Relaxed structures from a DFT study of Si substituting for Al at the Σ5 (310)[001] symmetric tilt grain boundary in θ-CuAl2

They can include metastable forms and reference structures, such as a clean host or a free molecule. Learned potentials proposed many of the starting structures, and made any amorphous part.

A periodic cell (Al111Cu56Si), relaxed in r2SCAN with the first 28 atoms held:
168
Lattice="9.5995 0 0 -2.3999 9.4891 0 0 0 26.7024" pbc="T T T"
Cu 1.197 1.057 0
Cu 3.603 1.057 0
Cu 5.996 1.057 0
Cu 8.403 1.057 0
Al 0 3.394 0
Al 4.8 3.394 0
Al 2.4 5.23 0
Al 7.2 5.23 0
Al 0 6.384 0
Al 4.8 6.384 0
Al 2.4 8.301 0
Al 7.2 8.301 0
Al 0 8.804 1.514
Al 4.8 8.804 1.514
Al 2.4 2.554 1.641
Al 7.2 2.554 1.641
Cu -1.173 4.744 1.987
Cu 1.174 4.744 1.987
Cu 3.627 4.744 1.987
Cu 5.973 4.744 1.987
Cu -1.173 4.744 24.716
Cu 1.174 4.744 24.716
Cu 3.627 4.744 24.716
Cu 5.973 4.744 24.716
Al 2.4 2.554 25.062
Al 7.2 2.554 25.062
Al 0 8.804 25.188
Al 4.8 8.804 25.188
Al 0.001 0.73 2.247
Al 4.799 0.729 2.245
Al 2.399 6.949 2.277
Al 7.198 6.949 2.275
Al -0.004 3.116 3.523
Al 4.796 3.116 3.523
Al -0.003 6.302 3.62
Al 4.796 6.302 3.62
Cu -1.199 8.563 3.791
Cu 1.192 8.564 3.794
Cu 3.6 8.564 3.793
Cu 5.991 8.564 3.792
Al 2.399 1.31 4.081
Al 7.196 1.309 4.082
Al 2.398 4.495 4.218
Al 7.198 4.496 4.22
Al 2.385 6.934 5.379
Al 7.186 6.937 5.382
Al -0.007 0.594 5.467
Al 4.792 0.592 5.475
Cu 1.193 2.829 5.739
Cu 3.591 2.827 5.74
Cu 5.993 2.83 5.74
Cu 8.39 2.828 5.742
Al -0.016 5.076 6.002
Al 4.785 5.074 6.004
Al -0.014 8.291 6.057
Al 4.786 8.293 6.057
Al 2.387 1.201 7.311
Al 7.179 1.202 7.313
Al 2.383 4.407 7.351
Al 7.184 4.406 7.357
Cu -1.221 6.656 7.62
Cu 1.174 6.652 7.615
Cu 3.578 6.656 7.609
Cu 5.976 6.655 7.617
Al 2.373 8.895 7.899
Al 7.176 8.895 7.89
Al 4.783 2.549 7.982
Al -0.017 2.555 7.978
Al -0.031 4.99 9.144
Al 4.773 4.988 9.127
Al -0.028 8.184 9.27
Al 4.771 8.182 9.261
Cu 1.179 0.928 9.565
Cu 3.573 0.934 9.588
Cu 5.971 0.929 9.59
Cu 8.366 0.926 9.57
Al 2.38 3.184 9.744
Al 7.162 3.18 9.748
Al 2.374 6.355 9.818
Al 7.172 6.377 9.833
Al -0.027 2.555 11.055
Al 2.368 8.727 11.083
Al 7.168 8.771 11.112
Al 4.767 2.492 11.213
Cu 3.542 4.731 11.349
Cu 5.996 4.733 11.349
Cu 1.192 4.762 11.382
Cu 8.343 4.761 11.381
Al -0.031 6.957 11.709
Al 4.766 6.969 11.703
Al 2.386 0.719 11.851
Al 7.152 0.732 11.858
Si 4.756 1.121 13.355
Al -0.026 1.219 13.354
Al 2.441 3.171 13.357
Al 7.096 3.186 13.358
Al -0.031 4.163 13.354
Al 4.766 4.571 13.354
Al 2.337 6.138 13.351
Al 7.191 6.144 13.351
Cu -1.236 8.46 13.354
Cu 1.172 8.464 13.352
Cu 3.558 8.477 13.353
Cu 5.965 8.475 13.352
Al 7.149 0.732 14.848
Al 2.384 0.717 14.856
Al -0.033 6.956 14.998
Al 4.763 6.968 15.004
Cu 1.19 4.763 15.325
Cu 8.34 4.764 15.325
Cu 3.539 4.733 15.357
Cu 5.994 4.736 15.359
Al 4.769 2.495 15.494
Al 2.365 8.73 15.625
Al 7.165 8.776 15.594
Al -0.03 2.558 15.651
Al 2.37 6.355 16.889
Al 7.17 6.378 16.873
Al 2.375 3.185 16.964
Al 7.158 3.181 16.96
Cu 1.177 0.929 17.138
Cu 3.571 0.936 17.119
Cu 5.969 0.93 17.114
Cu 8.364 0.928 17.137
Al -0.025 8.187 17.438
Al 4.773 8.186 17.447
Al -0.034 4.992 17.563
Al 4.77 4.991 17.58
Al -0.017 2.557 18.726
Al 4.782 2.55 18.722
Al 2.37 8.895 18.808
Al 7.174 8.896 18.816
Cu -1.222 6.659 19.085
Cu 1.174 6.653 19.092
Cu 3.577 6.658 19.097
Cu 5.976 6.656 19.089
Al 7.186 4.409 19.348
Al 2.384 1.202 19.393
Al 7.176 1.202 19.393
Al 2.384 4.409 19.352
Al -0.014 8.293 20.647
Al 4.787 8.293 20.648
Al -0.019 5.076 20.702
Al 4.783 5.074 20.701
Cu 1.193 2.831 20.965
Cu 3.59 2.827 20.963
Cu 5.992 2.832 20.962
Cu 8.39 2.827 20.962
Al -0.004 0.595 21.236
Al 4.795 0.594 21.229
Al 2.384 6.933 21.327
Al 7.186 6.938 21.323
Al 2.399 4.494 22.485
Al 7.198 4.497 22.483
Al 2.395 1.309 22.622
Al 7.192 1.308 22.621
Cu -1.198 8.563 22.911
Cu 1.193 8.565 22.911
Cu 3.602 8.564 22.908
Cu 5.992 8.565 22.913
Al -0.001 6.303 23.081
Al 4.8 6.303 23.082
Al -0.003 3.118 23.18
Al 4.797 3.118 23.179
Al 2.398 6.948 24.427
Al 7.197 6.948 24.428
Al 0.004 0.729 24.455
Al 4.802 0.727 24.457

A periodic cell (Al111Cu56Si), relaxed in r2SCAN with the first 28 atoms held:
168
Lattice="9.5995 0 0 -2.3999 9.4891 0 0 0 26.7024" pbc="T T T"
Cu 1.197 1.057 0
Cu 3.603 1.057 0
Cu 5.996 1.057 0
Cu 8.403 1.057 0
Al 0 3.394 0
Al 4.8 3.394 0
Al 2.4 5.23 0
Al 7.2 5.23 0
Al 0 6.384 0
Al 4.8 6.384 0
Al 2.4 8.301 0
Al 7.2 8.301 0
Al 0 8.804 1.514
Al 4.8 8.804 1.514
Al 2.4 2.554 1.641
Al 7.2 2.554 1.641
Cu -1.173 4.744 1.987
Cu 1.174 4.744 1.987
Cu 3.627 4.744 1.987
Cu 5.973 4.744 1.987
Cu -1.173 4.744 24.716
Cu 1.174 4.744 24.716
Cu 3.627 4.744 24.716
Cu 5.973 4.744 24.716
Al 2.4 2.554 25.062
Al 7.2 2.554 25.062
Al 0 8.804 25.188
Al 4.8 8.804 25.188
Al 0 0.73 2.248
Al 4.801 0.731 2.248
Al 2.399 6.948 2.277
Al 7.199 6.949 2.277
Al -0.005 3.117 3.524
Al 4.795 3.117 3.526
Al -0.002 6.3 3.623
Al 4.796 6.3 3.627
Cu -1.199 8.562 3.793
Cu 1.192 8.563 3.795
Cu 3.601 8.562 3.795
Cu 5.991 8.563 3.796
Al 2.398 1.31 4.084
Al 7.199 1.311 4.082
Al 2.397 4.498 4.221
Al 7.198 4.497 4.22
Al 2.385 6.932 5.39
Al 7.185 6.932 5.39
Al -0.007 0.595 5.47
Al 4.794 0.595 5.469
Cu 1.193 2.833 5.74
Cu 3.59 2.831 5.745
Cu 5.992 2.833 5.743
Cu 8.389 2.831 5.742
Al -0.017 5.076 6.014
Al 4.783 5.076 6.014
Al -0.016 8.283 6.058
Al 4.786 8.278 6.064
Al 2.377 1.199 7.301
Al 7.186 1.198 7.3
Al 2.381 4.403 7.368
Al 7.183 4.405 7.366
Cu 3.577 6.644 7.636
Cu 5.973 6.643 7.638
Cu -1.224 6.656 7.627
Cu 1.174 6.652 7.628
Al 2.376 8.883 7.888
Al 7.172 8.89 7.893
Al -0.017 2.56 7.979
Al 4.781 2.559 7.979
Al -0.031 4.991 9.152
Al 4.769 4.986 9.189
Al -0.034 8.174 9.283
Al 4.773 8.178 9.278
Cu 1.174 0.927 9.566
Cu 3.562 0.915 9.556
Cu 5.98 0.917 9.553
Cu 8.369 0.931 9.565
Al 2.378 3.193 9.761
Al 7.162 3.193 9.759
Al 2.383 6.358 9.855
Al 7.158 6.354 9.855
Al 4.769 2.526 11.027
Al -0.031 2.551 11.088
Al 2.366 8.758 11.104
Al 7.168 8.755 11.105
Cu 8.327 4.745 11.373
Cu 1.206 4.752 11.373
Cu 3.561 4.737 11.478
Cu 5.973 4.735 11.479
Al -0.034 6.95 11.726
Al 4.769 6.953 11.715
Al 2.363 0.711 11.84
Al 7.172 0.699 11.836
Al -0.039 1.192 13.355
Al 4.774 1.196 13.354
Al 2.314 3.125 13.352
Al 7.219 3.118 13.359
Si 4.767 3.876 13.355
Al -0.035 4.363 13.354
Al 2.346 6.159 13.352
Al 7.179 6.16 13.351
Cu 5.965 8.447 13.353
Cu -1.236 8.462 13.354
Cu 1.167 8.47 13.353
Cu 3.562 8.45 13.354
Al 2.361 0.709 14.865
Al 7.171 0.698 14.871
Al -0.037 6.95 14.981
Al 4.764 6.952 14.99
Cu 3.558 4.739 15.228
Cu 5.971 4.738 15.229
Cu 8.324 4.748 15.333
Cu 1.204 4.753 15.333
Al -0.034 2.554 15.618
Al 2.363 8.759 15.604
Al 7.164 8.759 15.602
Al 4.768 2.53 15.681
Al 2.373 3.195 16.948
Al 7.157 3.194 16.949
Al 2.38 6.358 16.852
Al 7.157 6.353 16.853
Cu 1.171 0.928 17.138
Cu 3.559 0.916 17.15
Cu 8.365 0.932 17.143
Cu 5.977 0.917 17.151
Al -0.031 8.177 17.425
Al 4.775 8.181 17.429
Al 4.767 4.986 17.518
Al -0.032 4.992 17.556
Al -0.018 2.562 18.725
Al 4.78 2.56 18.726
Al 2.372 8.884 18.817
Al 7.168 8.891 18.814
Cu 3.577 6.646 19.07
Cu 5.973 6.643 19.068
Cu -1.225 6.658 19.08
Cu 1.173 6.652 19.078
Al 2.382 4.405 19.338
Al 7.184 4.407 19.338
Al 2.374 1.2 19.404
Al 7.182 1.197 19.406
Al -0.016 8.285 20.646
Al 4.787 8.28 20.641
Al -0.02 5.076 20.691
Al 4.78 5.076 20.691
Cu 1.191 2.835 20.963
Cu 3.589 2.829 20.959
Cu 5.991 2.834 20.96
Cu 8.388 2.83 20.962
Al -0.006 0.595 21.233
Al 4.796 0.595 21.233
Al 2.384 6.931 21.315
Al 7.183 6.932 21.316
Al 2.397 4.498 22.482
Al 7.197 4.498 22.482
Al 2.392 1.308 22.618
Al 7.193 1.31 22.62
Cu -1.198 8.562 22.909
Cu 1.192 8.564 22.911
Cu 3.601 8.561 22.906
Cu 5.992 8.563 22.91
Al 0 6.301 23.078
Al 4.799 6.3 23.075
Al -0.004 3.119 23.179
Al 4.796 3.119 23.176
Al 2.399 6.948 24.427
Al 7.198 6.948 24.426
Al 0.002 0.727 24.454
Al 4.803 0.729 24.454

A periodic cell (Al111Cu56Si), relaxed in r2SCAN with the first 28 atoms held:
168
Lattice="9.5995 0 0 -2.3999 9.4891 0 0 0 26.7024" pbc="T T T"
Cu 1.197 1.057 0
Cu 3.603 1.057 0
Cu 5.996 1.057 0
Cu 8.403 1.057 0
Al 0 3.394 0
Al 4.8 3.394 0
Al 2.4 5.23 0
Al 7.2 5.23 0
Al 0 6.384 0
Al 4.8 6.384 0
Al 2.4 8.301 0
Al 7.2 8.301 0
Al 0 8.804 1.514
Al 4.8 8.804 1.514
Al 2.4 2.554 1.641
Al 7.2 2.554 1.641
Cu -1.173 4.744 1.987
Cu 1.174 4.744 1.987
Cu 3.627 4.744 1.987
Cu 5.973 4.744 1.987
Cu -1.173 4.744 24.716
Cu 1.174 4.744 24.716
Cu 3.627 4.744 24.716
Cu 5.973 4.744 24.716
Al 2.4 2.554 25.062
Al 7.2 2.554 25.062
Al 0 8.804 25.188
Al 4.8 8.804 25.188
Al 0 0.727 2.244
Al 4.799 0.724 2.247
Al 2.399 6.948 2.276
Al 7.198 6.948 2.276
Al -0.007 3.115 3.518
Al 4.798 3.115 3.518
Al -0.002 6.297 3.628
Al 4.796 6.3 3.626
Cu -1.2 8.56 3.79
Cu 1.192 8.555 3.798
Cu 3.601 8.557 3.798
Cu 5.992 8.563 3.792
Al 2.398 1.304 4.075
Al 7.198 1.309 4.078
Al 2.398 4.498 4.217
Al 7.197 4.501 4.218
Al 2.386 6.929 5.399
Al 7.184 6.935 5.387
Al -0.007 0.59 5.466
Al 4.796 0.602 5.451
Cu 1.192 2.824 5.727
Cu 3.592 2.826 5.729
Cu 5.993 2.837 5.736
Cu 8.391 2.83 5.737
Al -0.008 5.078 6.018
Al 4.779 5.081 6.016
Al -0.014 8.283 6.06
Al 4.786 8.282 6.06
Al 2.382 1.2 7.297
Al 7.182 1.198 7.299
Al 2.384 4.391 7.334
Al 7.184 4.411 7.348
Cu -1.219 6.657 7.622
Cu 5.973 6.654 7.626
Cu 1.186 6.66 7.659
Cu 3.568 6.659 7.659
Al 2.377 8.915 7.864
Al 7.172 8.898 7.889
Al -0.017 2.565 7.971
Al 4.782 2.552 7.973
Al -0.006 5.007 9.137
Al 4.754 5 9.139
Al -0.061 8.192 9.275
Al 4.801 8.2 9.274
Cu 1.175 0.935 9.558
Cu 3.574 0.9 9.565
Cu 5.971 0.91 9.568
Cu 8.369 0.947 9.562
Al 2.377 3.167 9.726
Al 7.167 3.184 9.729
Si 2.379 6.359 9.821
Al 7.171 6.385 9.836
Al 2.371 8.623 11.037
Al -0.017 2.56 11.069
Al 4.759 2.553 11.063
Al 7.167 8.777 11.113
Cu 1.201 4.795 11.335
Cu 3.537 4.788 11.334
Cu 5.996 4.746 11.356
Cu 8.343 4.747 11.353
Al -0.092 6.954 11.723
Al 4.826 6.951 11.722
Al 2.381 0.668 11.823
Al 7.156 0.669 11.825
Al -0.031 1.204 13.349
Al 4.763 1.18 13.325
Al 7.165 3.117 13.344
Al -0.024 4.266 13.336
Al 4.756 4.271 13.335
Cu 1.173 8.425 13.322
Cu 3.559 8.425 13.323
Al 2.368 3.1 13.356
Al 2.364 6.098 13.364
Al 7.164 6.109 13.351
Cu -1.24 8.45 13.367
Cu 5.97 8.451 13.367
Al 2.373 0.685 14.862
Al 7.162 0.692 14.856
Al -0.031 6.939 14.984
Al 4.762 6.938 14.984
Cu 1.192 4.746 15.331
Cu 3.54 4.742 15.331
Cu 5.992 4.745 15.328
Cu 8.337 4.745 15.326
Al -0.031 2.547 15.628
Al 4.767 2.533 15.603
Al 2.366 8.758 15.58
Al 7.164 8.763 15.602
Al 2.371 6.372 16.865
Al 7.171 6.366 16.87
Al 2.371 3.184 16.965
Al 7.162 3.187 16.964
Cu 1.174 0.925 17.14
Cu 3.566 0.922 17.134
Cu 5.974 0.921 17.129
Cu 8.364 0.927 17.14
Al -0.027 8.179 17.426
Al 4.772 8.178 17.424
Al -0.032 4.991 17.561
Al 4.768 4.99 17.562
Al -0.019 2.555 18.726
Al 4.781 2.552 18.722
Al 2.371 8.892 18.812
Al 7.171 8.89 18.813
Cu -1.222 6.657 19.084
Cu 1.175 6.653 19.082
Cu 3.577 6.658 19.083
Cu 5.974 6.654 19.083
Al 2.386 4.41 19.348
Al 7.184 4.41 19.347
Al 2.381 1.198 19.4
Al 7.178 1.199 19.399
Al -0.012 8.287 20.646
Al 4.786 8.288 20.646
Al -0.019 5.077 20.696
Al 4.782 5.077 20.696
Cu 1.192 2.832 20.964
Cu 3.589 2.828 20.962
Cu 5.991 2.833 20.963
Cu 8.389 2.828 20.962
Al -0.005 0.594 21.235
Al 4.796 0.594 21.233
Al 2.386 6.934 21.32
Al 7.185 6.935 21.321
Al 2.398 4.497 22.484
Al 7.197 4.496 22.484
Al 2.394 1.308 22.622
Al 7.193 1.309 22.621
Cu -1.197 8.562 22.91
Cu 1.193 8.563 22.912
Cu 3.602 8.563 22.91
Cu 5.992 8.564 22.912
Al 0 6.302 23.079
Al 4.8 6.302 23.079
Al -0.005 3.119 23.179
Al 4.796 3.119 23.178
Al 2.398 6.948 24.427
Al 7.198 6.948 24.427
Al 0.002 0.728 24.454
Al 4.801 0.727 24.455

A periodic cell (Al111Cu56Si), relaxed in r2SCAN with the first 28 atoms held:
168
Lattice="9.5995 0 0 -2.3999 9.4891 0 0 0 26.7024" pbc="T T T"
Cu 1.197 1.057 0
Cu 3.603 1.057 0
Cu 5.996 1.057 0
Cu 8.403 1.057 0
Al 0 3.394 0
Al 4.8 3.394 0
Al 2.4 5.23 0
Al 7.2 5.23 0
Al 0 6.384 0
Al 4.8 6.384 0
Al 2.4 8.301 0
Al 7.2 8.301 0
Al 0 8.804 1.514
Al 4.8 8.804 1.514
Al 2.4 2.554 1.641
Al 7.2 2.554 1.641
Cu -1.173 4.744 1.987
Cu 1.174 4.744 1.987
Cu 3.627 4.744 1.987
Cu 5.973 4.744 1.987
Cu -1.173 4.744 24.716
Cu 1.174 4.744 24.716
Cu 3.627 4.744 24.716
Cu 5.973 4.744 24.716
Al 2.4 2.554 25.062
Al 7.2 2.554 25.062
Al 0 8.804 25.188
Al 4.8 8.804 25.188
Al 0 0.73 2.246
Al 4.8 0.728 2.245
Al 2.399 6.949 2.277
Al 7.2 6.949 2.275
Al -0.005 3.115 3.523
Al 4.795 3.114 3.517
Al -0.003 6.303 3.619
Al 4.797 6.302 3.621
Cu -1.199 8.564 3.794
Cu 1.191 8.564 3.796
Cu 3.601 8.564 3.794
Cu 5.992 8.564 3.794
Al 2.396 1.309 4.08
Al 7.2 1.309 4.078
Al 2.396 4.495 4.217
Al 7.199 4.495 4.216
Al 2.383 6.935 5.382
Al 7.186 6.936 5.382
Al -0.006 0.592 5.474
Al 4.792 0.594 5.471
Cu 1.192 2.829 5.741
Cu 3.589 2.829 5.732
Cu 5.994 2.831 5.73
Cu 8.389 2.828 5.741
Al -0.015 5.076 6.003
Al 4.784 5.076 6.003
Al -0.015 8.292 6.062
Al 4.785 8.296 6.059
Al 2.385 1.203 7.316
Al 7.177 1.205 7.315
Al 2.384 4.404 7.357
Al 7.184 4.402 7.357
Cu -1.224 6.651 7.62
Cu 1.174 6.654 7.622
Cu 3.576 6.663 7.612
Cu 5.977 6.655 7.614
Al 2.371 8.897 7.902
Al 7.174 8.894 7.896
Al -0.02 2.546 7.979
Al 4.781 2.549 7.954
Al -0.031 4.98 9.135
Al 4.771 4.996 9.117
Al -0.032 8.172 9.28
Al 4.77 8.175 9.276
Cu 1.177 0.92 9.577
Cu 3.576 0.932 9.601
Cu 5.963 0.931 9.598
Cu 8.362 0.922 9.575
Al 2.393 3.166 9.742
Al 7.144 3.166 9.746
Al 2.38 6.322 9.823
Al 7.162 6.343 9.834
Al -0.034 2.523 11.108
Si 4.769 2.537 11.07
Al 2.365 8.685 11.085
Al 7.164 8.725 11.104
Cu 1.199 4.717 11.362
Cu 3.55 4.685 11.371
Cu 5.982 4.69 11.372
Cu 8.332 4.719 11.359
Al -0.034 6.92 11.714
Al 4.765 6.901 11.703
Al 2.331 0.653 11.847
Al 7.2 0.652 11.844
Al 4.768 1.221 13.256
Al 2.37 6.094 13.343
Cu 1.169 8.449 13.338
Cu 3.556 8.432 13.333
Al -0.041 1.154 13.366
Al 2.305 3.112 13.415
Al 7.223 3.102 13.425
Al 4.765 4.181 13.365
Al -0.038 4.361 13.357
Al 7.152 6.082 13.351
Cu -1.24 8.409 13.359
Cu 5.966 8.396 13.352
Al 2.366 0.674 14.858
Al 7.163 0.656 14.861
Al -0.028 6.937 14.995
Al 4.753 6.93 14.992
Cu 3.54 4.748 15.342
Cu 5.985 4.746 15.346
Cu 1.195 4.746 15.35
Cu 8.331 4.739 15.353
Al -0.034 2.542 15.615
Al 4.766 2.517 15.595
Al 7.163 8.748 15.603
Al 2.361 8.768 15.578
Al 2.369 6.381 16.872
Al 7.168 6.363 16.883
Al 2.37 3.181 16.969
Al 7.158 3.177 16.971
Cu 1.171 0.921 17.138
Cu 3.562 0.925 17.128
Cu 5.972 0.921 17.125
Cu 8.365 0.922 17.142
Al -0.029 8.179 17.432
Al 4.773 8.179 17.432
Al -0.031 4.988 17.575
Al 4.763 4.989 17.573
Al 4.781 2.547 18.726
Al -0.019 2.55 18.728
Al 2.371 8.894 18.811
Al 7.17 8.891 18.818
Cu -1.223 6.657 19.092
Cu 1.175 6.655 19.088
Cu 3.575 6.66 19.089
Cu 5.973 6.653 19.091
Al 2.379 1.198 19.398
Al 7.177 1.196 19.4
Al 2.383 4.41 19.353
Al 7.185 4.409 19.354
Al -0.013 8.29 20.648
Al 4.786 8.289 20.649
Al -0.018 5.074 20.7
Al 4.779 5.075 20.7
Cu 1.191 2.831 20.966
Cu 3.589 2.827 20.963
Cu 5.991 2.831 20.964
Cu 8.389 2.826 20.965
Al -0.005 0.595 21.238
Al 4.795 0.595 21.233
Al 2.385 6.933 21.324
Al 7.185 6.936 21.326
Al 2.398 4.495 22.485
Al 7.197 4.496 22.484
Al 2.393 1.308 22.622
Al 7.191 1.308 22.624
Cu -1.198 8.562 22.912
Cu 1.193 8.564 22.913
Cu 3.602 8.562 22.911
Cu 5.993 8.564 22.915
Al 0 6.302 23.082
Al 4.8 6.301 23.081
Al -0.003 3.119 23.181
Al 4.796 3.118 23.18
Al 2.399 6.947 24.428
Al 7.199 6.947 24.428
Al 0.002 0.729 24.456
Al 4.803 0.728 24.456

A periodic cell (Al111Cu56Si), relaxed in r2SCAN with the first 28 atoms held:
168
Lattice="9.5995 0 0 -2.3999 9.4891 0 0 0 26.7024" pbc="T T T"
Cu 1.197 1.057 0
Cu 3.603 1.057 0
Cu 5.996 1.057 0
Cu 8.403 1.057 0
Al 0 3.394 0
Al 4.8 3.394 0
Al 2.4 5.23 0
Al 7.2 5.23 0
Al 0 6.384 0
Al 4.8 6.384 0
Al 2.4 8.301 0
Al 7.2 8.301 0
Al 0 8.804 1.514
Al 4.8 8.804 1.514
Al 2.4 2.554 1.641
Al 7.2 2.554 1.641
Cu -1.173 4.744 1.987
Cu 1.174 4.744 1.987
Cu 3.627 4.744 1.987
Cu 5.973 4.744 1.987
Cu -1.173 4.744 24.716
Cu 1.174 4.744 24.716
Cu 3.627 4.744 24.716
Cu 5.973 4.744 24.716
Al 2.4 2.554 25.062
Al 7.2 2.554 25.062
Al 0 8.804 25.188
Al 4.8 8.804 25.188
Al 0 0.73 2.245
Al 4.799 0.73 2.246
Al 2.399 6.947 2.273
Al 7.198 6.948 2.274
Al -0.004 3.115 3.522
Al 4.793 3.116 3.527
Al -0.004 6.3 3.62
Al 4.797 6.299 3.621
Cu -1.199 8.562 3.791
Cu 1.191 8.56 3.789
Cu 3.601 8.558 3.789
Cu 5.992 8.562 3.793
Al 2.397 1.308 4.078
Al 7.199 1.307 4.079
Al 2.397 4.493 4.223
Al 7.197 4.489 4.218
Al 4.794 0.596 5.45
Al 2.386 6.935 5.387
Al 7.186 6.928 5.375
Al -0.006 0.589 5.47
Cu 1.192 2.826 5.739
Cu 3.59 2.822 5.75
Cu 5.992 2.824 5.746
Cu 8.39 2.824 5.741
Al -0.01 5.071 6.006
Al 4.78 5.071 6.007
Al -0.013 8.279 6.054
Al 4.786 8.278 6.054
Al 2.381 1.188 7.307
Al 7.181 1.187 7.308
Al 2.384 4.399 7.363
Al 7.184 4.394 7.36
Cu -1.222 6.639 7.603
Cu 5.977 6.636 7.606
Cu 1.181 6.652 7.638
Cu 3.573 6.652 7.636
Al 2.375 8.889 7.849
Al 7.175 8.88 7.883
Al 4.781 2.533 7.99
Al -0.017 2.552 7.981
Al -0.014 5.001 9.148
Al 4.759 4.996 9.146
Al -0.064 8.166 9.256
Al 4.806 8.166 9.253
Cu 1.179 0.919 9.561
Cu 3.579 0.88 9.589
Cu 5.962 0.878 9.591
Cu 8.363 0.92 9.566
Al 7.163 3.165 9.744
Al 2.377 3.173 9.75
Al 7.175 6.353 9.822
Al 2.371 6.485 9.896
Al -0.023 2.542 11.066
Al 4.76 2.562 11.088
Si 2.364 8.743 11.11
Al 7.168 8.749 11.095
Cu 6 4.734 11.367
Cu 8.34 4.722 11.372
Cu 1.196 4.764 11.368
Cu 3.537 4.772 11.362
Al -0.079 6.923 11.703
Al 4.817 6.932 11.704
Al 2.387 0.678 11.823
Al 7.147 0.678 11.827
Al -0.032 1.196 13.349
Al 2.393 3.105 13.339
Al 7.142 3.113 13.337
Cu -1.235 8.443 13.341
Cu 1.176 8.432 13.3
Cu 3.554 8.436 13.301
Cu 5.966 8.449 13.343
Al 4.763 1.21 13.355
Al -0.03 4.216 13.354
Al 4.764 4.313 13.36
Al 2.358 6.087 13.366
Al 7.169 6.105 13.354
Al 7.162 0.697 14.85
Al 2.372 0.689 14.853
Al -0.029 6.945 14.973
Al 4.759 6.95 14.972
Cu 1.191 4.755 15.336
Cu 5.994 4.764 15.349
Cu 8.338 4.756 15.333
Cu 3.537 4.76 15.351
Al -0.032 2.551 15.634
Al 4.767 2.56 15.621
Al 2.365 8.771 15.568
Al 7.164 8.767 15.586
Al 2.368 6.39 16.866
Al 7.172 6.384 16.873
Al 2.366 3.193 16.971
Al 7.166 3.194 16.969
Cu 1.174 0.929 17.133
Cu 3.565 0.931 17.129
Cu 5.973 0.93 17.125
Cu 8.364 0.933 17.135
Al -0.027 8.185 17.418
Al 4.772 8.188 17.422
Al -0.031 5 17.566
Al 4.768 5.001 17.574
Al -0.018 2.559 18.726
Al 4.781 2.557 18.725
Al 2.37 8.905 18.811
Al 7.172 8.901 18.812
Cu -1.222 6.668 19.085
Cu 1.174 6.665 19.08
Cu 3.576 6.673 19.084
Cu 5.974 6.666 19.085
Al 2.381 1.205 19.398
Al 7.178 1.205 19.396
Al 2.386 4.42 19.352
Al 7.184 4.42 19.351
Al -0.013 8.296 20.647
Al 4.786 8.297 20.648
Al -0.019 5.085 20.696
Al 4.782 5.085 20.696
Cu 1.192 2.839 20.963
Cu 3.589 2.836 20.963
Cu 5.992 2.839 20.964
Cu 8.389 2.834 20.961
Al -0.003 0.6 21.235
Al 4.794 0.601 21.233
Al 2.385 6.942 21.32
Al 7.184 6.941 21.322
Al 2.397 4.503 22.483
Al 7.197 4.501 22.484
Al 2.394 1.312 22.62
Al 7.193 1.312 22.62
Cu -1.198 8.566 22.91
Cu 1.193 8.567 22.912
Cu 3.602 8.566 22.91
Cu 5.992 8.569 22.913
Al 0 6.305 23.08
Al 4.8 6.307 23.082
Al -0.004 3.121 23.179
Al 4.795 3.12 23.179
Al 2.399 6.95 24.427
Al 7.198 6.949 24.427
Al 0.002 0.73 24.456
Al 4.8 0.73 24.455
